Relaxed point defects in PtRe2W6C7 (P-6m2)

Each is one defect in a periodic cell, named by the atoms that it adds and removes. Nearby atoms may have rearranged, and its site needn't be the most stable one. Unless it was free, the lattice is the bulk crystal's, which may come from another functional.

One W vacancy (C63Pt9Re18W53), relaxed in r2SCAN:
143
Lattice="-8.6775 0 0 4.3388 -7.5149 0 0 0 24.1808" pbc="T T T"
Pt -4.339 -5.868 0.023
Pt -1.435 -5.838 0.004
Pt 1.435 -5.838 0.004
Pt 0 -3.353 0.004
Pt -5.776 -3.335 0.007
Pt -2.902 -3.335 0.007
Pt -7.251 -0.823 0.023
Pt -4.339 -0.845 0.007
Pt -1.426 -0.823 0.023
Re -5.788 -4.999 2.199
Re -2.889 -4.999 2.199
Re 0 -5.01 2.204
Re -7.224 -2.513 2.199
Re -4.339 -2.505 2.213
Re -1.454 -2.513 2.199
Re -5.774 -0.002 2.199
Re -2.903 -0.002 2.199
Re 0 0 2.334
C -4.339 -5.785 3.478
C -1.454 -5.85 3.526
C 1.454 -5.85 3.526
C -5.793 -3.345 3.523
C -2.884 -3.345 3.523
C 0 -3.33 3.526
C -7.179 -0.865 3.478
C -1.498 -0.865 3.478
C -4.339 -0.825 3.523
W -5.752 -5.024 4.991
W -2.925 -5.024 4.991
W 0 -5.01 4.985
W -7.227 -2.47 4.991
W -4.339 -2.505 4.987
W -1.451 -2.47 4.991
W -5.813 -0.022 4.991
W -2.864 -0.022 4.991
C -4.339 -5.758 6.436
C -1.451 -5.847 6.38
C 1.451 -5.847 6.38
C -5.795 -3.346 6.365
C -2.883 -3.346 6.365
C 0 -3.335 6.38
C -7.156 -0.879 6.436
C -1.522 -0.879 6.436
C -4.339 -0.824 6.365
W 0 0 7.713
W -5.779 -5.002 7.823
W -2.898 -5.002 7.823
W 0 -5.01 7.827
W -7.221 -2.504 7.823
W -4.339 -2.505 7.821
W -1.456 -2.504 7.823
W -5.781 -0.009 7.823
W -2.897 -0.009 7.823
C -4.339 -5.853 9.221
C -1.447 -5.845 9.245
C 1.447 -5.845 9.245
C -5.782 -3.339 9.236
C -2.895 -3.339 9.236
C 0 -3.339 9.245
C -7.238 -0.831 9.221
C -4.339 -0.838 9.236
C -1.439 -0.831 9.221
W 0 0 10.639
W -2.894 -5.011 10.658
W 0 -5.01 10.663
W 2.894 -5.011 10.658
W -4.339 -2.505 10.662
W -1.446 -2.503 10.658
W 1.446 -2.503 10.658
W -5.787 0 10.658
W -2.891 0 10.658
C -4.339 -5.849 12.082
C -1.447 -5.845 12.087
C 1.447 -5.845 12.087
C -5.786 -3.34 12.085
C -2.892 -3.34 12.085
C 0 -3.34 12.087
C -7.235 -0.833 12.082
C -4.339 -0.834 12.085
C -1.443 -0.833 12.082
W -2.893 -5.011 13.502
W 0 -5.01 13.503
W 2.893 -5.011 13.502
W -4.339 -2.505 13.502
W -1.446 -2.504 13.502
W 1.446 -2.504 13.502
W -5.786 0 13.502
W -2.892 0 13.502
W 0 0 13.497
C -4.339 -5.845 14.938
C -1.447 -5.845 14.938
C 1.447 -5.845 14.938
C -5.785 -3.34 14.937
C -2.892 -3.34 14.937
C 0 -3.34 14.938
C -7.232 -0.835 14.938
C -4.339 -0.835 14.937
C -1.446 -0.835 14.938
W -2.893 -5.01 16.347
W 0 -5.01 16.347
W 2.893 -5.01 16.347
W -4.339 -2.505 16.347
W -1.446 -2.505 16.347
W 1.446 -2.505 16.347
W -5.785 0 16.347
W -2.892 0 16.347
W 0 0 16.346
C -4.339 -5.845 17.797
C -1.446 -5.845 17.796
C 1.446 -5.845 17.796
C -5.785 -3.34 17.796
C -2.892 -3.34 17.796
C 0 -3.34 17.796
C -7.231 -0.835 17.797
C -4.339 -0.835 17.796
C -1.447 -0.835 17.797
W -2.892 -5.01 19.198
W 0 -5.01 19.199
W 2.892 -5.01 19.198
W -4.339 -2.505 19.197
W -1.446 -2.505 19.198
W 1.446 -2.505 19.198
W -5.785 0 19.198
W -2.893 0 19.198
W 0 0 19.199
C -4.339 -5.845 20.681
C -1.448 -5.846 20.681
C 1.448 -5.846 20.681
C -5.786 -3.34 20.678
C -2.892 -3.34 20.678
C 0 -3.338 20.681
C -7.231 -0.835 20.681
C -4.339 -0.834 20.678
C -1.446 -0.835 20.681
Re -5.783 -5.01 21.99
Re -2.894 -5.01 21.99
Re 0 -5.01 21.984
Re -7.231 -2.503 21.99
Re -4.339 -2.505 21.989
Re -1.447 -2.503 21.99
Re -5.786 -0.001 21.99
Re -2.891 -0.001 21.99
Re 0 0 21.994

One Re vacancy (C63Pt9Re17W54), relaxed in r2SCAN:
143
Lattice="-8.6775 0 0 4.3388 -7.5149 0 0 0 24.1808" pbc="T T T"
Pt -4.339 -5.861 0.024
Pt -1.462 -5.854 0.023
Pt 1.462 -5.854 0.023
Pt 0 -3.321 0.023
Pt -7.245 -0.827 0.024
Pt -1.432 -0.827 0.024
Re -5.78 -4.992 2.202
Re -2.897 -4.992 2.202
Re 0 -5.01 2.198
Re -7.213 -2.51 2.202
Re -4.339 -2.505 2.192
Re -1.464 -2.51 2.202
Re -5.772 -0.013 2.202
Re -2.906 -0.013 2.202
C -1.459 -5.852 3.499
C 1.459 -5.852 3.499
C -4.339 -5.803 3.506
C -5.773 -3.333 3.508
C -2.905 -3.333 3.508
C 0 -3.326 3.499
C -7.195 -0.856 3.506
C -1.483 -0.856 3.506
C -4.339 -0.849 3.508
W 0 0 4.893
W -5.777 -5.006 4.971
W -2.901 -5.006 4.971
W 0 -5.01 4.975
W -7.224 -2.5 4.971
W -4.339 -2.505 4.978
W -1.454 -2.5 4.971
W -5.786 -0.009 4.971
W -2.892 -0.009 4.971
C -4.339 -5.847 6.361
C -1.448 -5.846 6.384
C 1.448 -5.846 6.384
C -5.786 -3.341 6.379
C -2.891 -3.341 6.379
C 0 -3.338 6.384
C -7.233 -0.834 6.361
C -4.339 -0.833 6.379
C -1.444 -0.834 6.361
W -2.894 -5.011 7.815
W 0 -5.01 7.819
W 2.894 -5.011 7.815
W -4.339 -2.505 7.821
W -1.446 -2.503 7.815
W 1.446 -2.503 7.815
W -5.787 0 7.815
W -2.891 0 7.815
W 0 0 7.8
C -4.339 -5.849 9.229
C -1.446 -5.845 9.235
C 1.446 -5.845 9.235
C -5.785 -3.34 9.233
C -2.892 -3.34 9.233
C 0 -3.34 9.235
C -7.234 -0.833 9.229
C -4.339 -0.834 9.233
C -1.443 -0.833 9.229
W -2.893 -5.01 10.663
W 0 -5.01 10.663
W 2.893 -5.01 10.663
W -4.339 -2.505 10.663
W -1.446 -2.504 10.663
W 1.446 -2.504 10.663
W -5.786 0 10.663
W -2.892 0 10.663
W 0 0 10.659
C -4.339 -5.846 12.089
C -1.446 -5.845 12.089
C 1.446 -5.845 12.089
C -5.785 -3.34 12.089
C -2.892 -3.34 12.089
C 0 -3.34 12.089
C -7.232 -0.835 12.089
C -4.339 -0.835 12.089
C -1.446 -0.835 12.089
W -2.893 -5.01 13.509
W 0 -5.01 13.509
W 2.893 -5.01 13.509
W -4.339 -2.505 13.509
W -1.446 -2.505 13.509
W 1.446 -2.505 13.509
W -5.785 0 13.509
W -2.892 0 13.509
W 0 0 13.508
C -4.339 -5.845 14.945
C -1.447 -5.845 14.945
C 1.447 -5.845 14.945
C -5.785 -3.34 14.945
C -2.892 -3.34 14.945
C 0 -3.339 14.945
C -7.231 -0.835 14.945
C -4.339 -0.835 14.945
C -1.446 -0.835 14.945
W -2.893 -5.01 16.356
W 0 -5.01 16.355
W 2.893 -5.01 16.356
W -4.339 -2.505 16.357
W -1.446 -2.505 16.356
W 1.446 -2.505 16.356
W -5.785 0 16.356
W -2.892 0 16.356
W 0 0 16.357
C -4.339 -5.845 17.807
C -1.447 -5.845 17.804
C 1.447 -5.845 17.804
C -5.785 -3.34 17.806
C -2.892 -3.34 17.806
C 0 -3.34 17.804
C -7.231 -0.835 17.807
C -4.339 -0.835 17.806
C -1.447 -0.835 17.807
W -2.893 -5.009 19.209
W 0 -5.01 19.207
W 2.893 -5.009 19.209
W -4.339 -2.505 19.21
W -1.447 -2.505 19.209
W 1.447 -2.505 19.209
W -5.784 -0.001 19.209
W -2.893 -0.001 19.209
W 0 0 19.212
C -4.339 -5.845 20.69
C -1.442 -5.843 20.685
C 1.442 -5.843 20.685
C -5.786 -3.341 20.692
C -2.891 -3.341 20.692
C 0 -3.345 20.685
C -7.231 -0.835 20.69
C -4.339 -0.834 20.692
C -1.446 -0.835 20.69
Re -1.456 -7.504 21.998
Re 1.456 -7.504 21.998
Re -2.887 -5.024 21.998
Re 0 -5.01 22
Re 2.887 -5.024 21.998
Re -4.339 -2.505 21.991
Re -1.432 -2.503 21.998
Re 1.432 -2.503 21.998
Re 0 0 22.025
Pt -5.786 -3.341 24.168
Pt -2.892 -3.341 24.168
Pt -4.339 -0.834 24.168

One Pt vacancy (C63Pt8Re18W54), relaxed in r2SCAN:
143
Lattice="-8.6775 0 0 4.3388 -7.5149 0 0 0 24.1808" pbc="T T T"
Pt -1.516 -5.848 0
Pt 1.516 -5.848 0
Pt -5.747 -3.398 0
Pt -2.93 -3.398 0
Pt 0 -3.34 0
Pt -7.263 -0.773 0
Pt -4.339 -0.835 0
Pt -1.414 -0.773 0
Re -4.339 -7.472 2.188
Re -1.458 -7.508 2.182
Re 1.458 -7.508 2.182
Re -5.748 -5.031 2.188
Re -2.93 -5.031 2.188
Re 0 -5.013 2.18
Re -7.229 -2.503 2.18
Re -4.339 -2.519 2.182
Re -1.449 -2.503 2.18
C -4.339 -5.845 3.524
C -1.45 -5.84 3.49
C 1.45 -5.84 3.49
C -5.788 -3.346 3.49
C -2.89 -3.346 3.49
C 0 -3.34 3.481
C -7.238 -0.834 3.49
C -4.339 -0.835 3.489
C -1.44 -0.834 3.49
W -2.892 -5.01 4.978
W 0 -5.01 4.968
W 2.892 -5.01 4.978
W -4.339 -2.505 4.972
W -1.447 -2.505 4.968
W 1.447 -2.505 4.968
W -5.785 0 4.972
W -2.893 0 4.972
W 0 0 4.978
C -4.339 -5.845 6.382
C -1.445 -5.845 6.376
C 1.445 -5.845 6.376
C -5.785 -3.339 6.376
C -2.892 -3.339 6.376
C 0 -3.34 6.374
C -7.231 -0.836 6.376
C -4.339 -0.835 6.377
C -1.447 -0.836 6.376
W -2.892 -5.01 7.825
W 0 -5.01 7.823
W 2.892 -5.01 7.825
W -4.339 -2.505 7.823
W -1.446 -2.505 7.823
W 1.446 -2.505 7.823
W -5.785 0 7.823
W -2.893 0 7.823
W 0 -0.001 7.825
C -4.339 -5.845 9.237
C -1.446 -5.845 9.236
C 1.446 -5.845 9.236
C -5.785 -3.34 9.236
C -2.892 -3.34 9.236
C 0 -3.34 9.235
C -7.231 -0.835 9.236
C -4.339 -0.835 9.236
C -1.446 -0.835 9.236
W -2.892 -5.01 10.669
W 0 -5.01 10.668
W 2.892 -5.01 10.669
W -4.339 -2.505 10.668
W -1.446 -2.505 10.668
W 1.446 -2.505 10.668
W -5.785 0 10.668
W -2.893 0 10.668
W 0 0 10.669
C -4.339 -5.845 12.09
C -1.446 -5.845 12.09
C 1.446 -5.845 12.09
C -5.785 -3.34 12.09
C -2.893 -3.34 12.09
C 0 -3.34 12.09
C -7.231 -0.835 12.09
C -4.339 -0.835 12.09
C -1.446 -0.835 12.09
W -2.892 -5.01 13.512
W 0 -5.01 13.512
W 2.892 -5.01 13.512
W -4.339 -2.505 13.512
W -1.446 -2.505 13.512
W 1.446 -2.505 13.512
W -5.785 0 13.512
W -2.893 0 13.512
W 0 0 13.512
C -4.339 -5.845 14.944
C -1.446 -5.845 14.945
C 1.446 -5.845 14.945
C -5.785 -3.34 14.945
C -2.892 -3.34 14.945
C 0 -3.34 14.946
C -7.231 -0.835 14.945
C -4.339 -0.835 14.945
C -1.446 -0.835 14.945
W -2.892 -5.01 16.356
W 0 -5.01 16.358
W 2.892 -5.01 16.356
W -4.339 -2.505 16.358
W -1.446 -2.505 16.358
W 1.446 -2.505 16.358
W -5.785 0 16.358
W -2.893 0 16.358
W 0 -0.001 16.356
C -4.339 -5.845 17.799
C -1.445 -5.845 17.805
C 1.445 -5.845 17.805
C -5.785 -3.339 17.805
C -2.892 -3.339 17.805
C 0 -3.34 17.807
C -7.231 -0.836 17.805
C -4.339 -0.835 17.804
C -1.447 -0.836 17.805
W -2.892 -5.01 19.203
W 0 -5.01 19.212
W 2.892 -5.01 19.203
W -4.339 -2.505 19.209
W -1.447 -2.505 19.212
W 1.447 -2.505 19.212
W -5.785 0 19.209
W -2.893 0 19.209
W 0 0 19.203
C -4.339 -5.845 20.657
C -1.45 -5.84 20.691
C 1.45 -5.84 20.691
C -5.788 -3.346 20.691
C -2.89 -3.346 20.691
C 0 -3.34 20.7
C -7.238 -0.834 20.691
C -4.339 -0.835 20.692
C -1.44 -0.834 20.691
Re -4.339 -7.472 21.993
Re -1.458 -7.508 21.999
Re 1.458 -7.508 21.999
Re -5.748 -5.031 21.993
Re -2.93 -5.031 21.993
Re 0 -5.013 22.001
Re -7.229 -2.503 22.001
Re -4.339 -2.519 21.999
Re -1.449 -2.503 22.001

One C vacancy (C62Pt9Re18W54), relaxed in r2SCAN:
143
Lattice="-8.6775 0 0 4.3388 -7.5149 0 0 0 24.1808" pbc="T T T"
Pt 0 -3.34 0.013
Pt -4.339 -0.835 0.014
Re -4.339 -7.478 2.202
Re -1.457 -7.509 2.203
Re 1.457 -7.509 2.203
Re -5.753 -5.028 2.202
Re -2.924 -5.028 2.202
Re 0 -5.02 2.196
Re -7.222 -2.5 2.196
Re -4.339 -2.518 2.203
Re -1.455 -2.5 2.196
C -1.466 -5.841 3.505
C 1.466 -5.841 3.505
C -5.779 -3.359 3.505
C -2.899 -3.359 3.505
C 0 -3.34 3.495
C -7.244 -0.82 3.505
C -4.339 -0.835 3.508
C -1.433 -0.82 3.505
W -1.448 -7.514 4.987
W 1.448 -7.514 4.987
W -2.877 -5.001 4.98
W 0 -5.009 4.978
W 2.877 -5.001 4.98
W -4.339 -2.507 4.987
W -1.445 -2.506 4.978
W 1.445 -2.506 4.978
W 0 -0.018 4.98
C -4.339 -5.845 6.351
C -1.445 -5.844 6.385
C 1.445 -5.844 6.385
C -5.787 -3.34 6.385
C -2.891 -3.34 6.385
C 0 -3.34 6.381
C -7.232 -0.836 6.385
C -4.339 -0.835 6.388
C -1.446 -0.836 6.385
W -4.339 -7.512 7.822
W -5.782 -5.012 7.822
W -2.895 -5.012 7.822
W 0 -5.01 7.826
W -4.339 -2.504 7.828
W -1.446 -2.505 7.826
W 1.446 -2.505 7.826
W -5.785 0 7.828
W -2.893 0 7.828
C -4.339 -5.845 9.237
C -1.447 -5.844 9.237
C 1.447 -5.844 9.237
C -5.785 -3.341 9.237
C -2.892 -3.341 9.237
C 0 -3.34 9.238
C -7.232 -0.835 9.237
C -4.339 -0.835 9.24
C -1.445 -0.835 9.237
W -2.893 -5.01 10.668
W 0 -5.01 10.668
W 2.893 -5.01 10.668
W -4.339 -2.505 10.669
W -1.446 -2.505 10.668
W 1.446 -2.505 10.668
W -5.785 0 10.669
W -2.892 0 10.669
W 0 0 10.668
C -4.339 -5.845 12.09
C -1.446 -5.845 12.09
C 1.446 -5.845 12.09
C -5.785 -3.34 12.09
C -2.892 -3.34 12.09
C 0 -3.34 12.09
C -7.231 -0.835 12.09
C -4.339 -0.835 12.09
C -1.446 -0.835 12.09
W -2.893 -5.01 13.51
W 0 -5.01 13.51
W 2.893 -5.01 13.51
W -4.339 -2.505 13.51
W -1.446 -2.505 13.51
W 1.446 -2.505 13.51
W -5.785 0 13.51
W -2.892 0 13.51
W 0 0 13.51
C -4.339 -5.845 14.941
C -1.446 -5.845 14.942
C 1.446 -5.845 14.942
C -5.785 -3.34 14.942
C -2.893 -3.34 14.942
C 0 -3.34 14.941
C -7.231 -0.835 14.942
C -4.339 -0.835 14.942
C -1.446 -0.835 14.942
W -2.893 -5.01 16.353
W 0 -5.01 16.352
W 2.893 -5.01 16.353
W -4.339 -2.505 16.353
W -1.446 -2.505 16.352
W 1.446 -2.505 16.352
W -5.785 0 16.353
W -2.892 0 16.353
W 0 0 16.353
C -4.339 -5.845 17.8
C -1.447 -5.845 17.799
C 1.447 -5.845 17.799
C -5.785 -3.34 17.799
C -2.893 -3.34 17.799
C 0 -3.34 17.798
C -7.231 -0.835 17.799
C -4.339 -0.835 17.8
C -1.446 -0.835 17.799
W -2.893 -5.01 19.202
W 0 -5.01 19.2
W 2.893 -5.01 19.202
W -4.339 -2.504 19.203
W -1.446 -2.505 19.2
W 1.446 -2.505 19.2
W -5.784 -0.001 19.203
W -2.894 -0.001 19.203
W 0 0 19.202
C -4.339 -5.845 20.682
C -1.445 -5.845 20.678
C 1.445 -5.845 20.678
C -5.786 -3.339 20.678
C -2.892 -3.339 20.678
C 0 -3.34 20.675
C -7.231 -0.836 20.678
C -4.339 -0.835 20.682
C -1.446 -0.836 20.678
Re -2.886 -5.006 21.988
Re 0 -5.007 21.985
Re 2.886 -5.006 21.988
Re -4.339 -2.502 21.995
Re -1.444 -2.506 21.985
Re 1.444 -2.506 21.985
Re -5.782 -0.002 21.995
Re -2.895 -0.002 21.995
Re 0 -0.007 21.988
Pt -1.458 -5.851 24.173
Pt 1.458 -5.851 24.173
Pt -4.339 -5.845 24.178
Pt -5.774 -3.347 24.173
Pt -2.904 -3.347 24.173
Pt -7.232 -0.822 24.173
Pt -1.446 -0.822 24.173
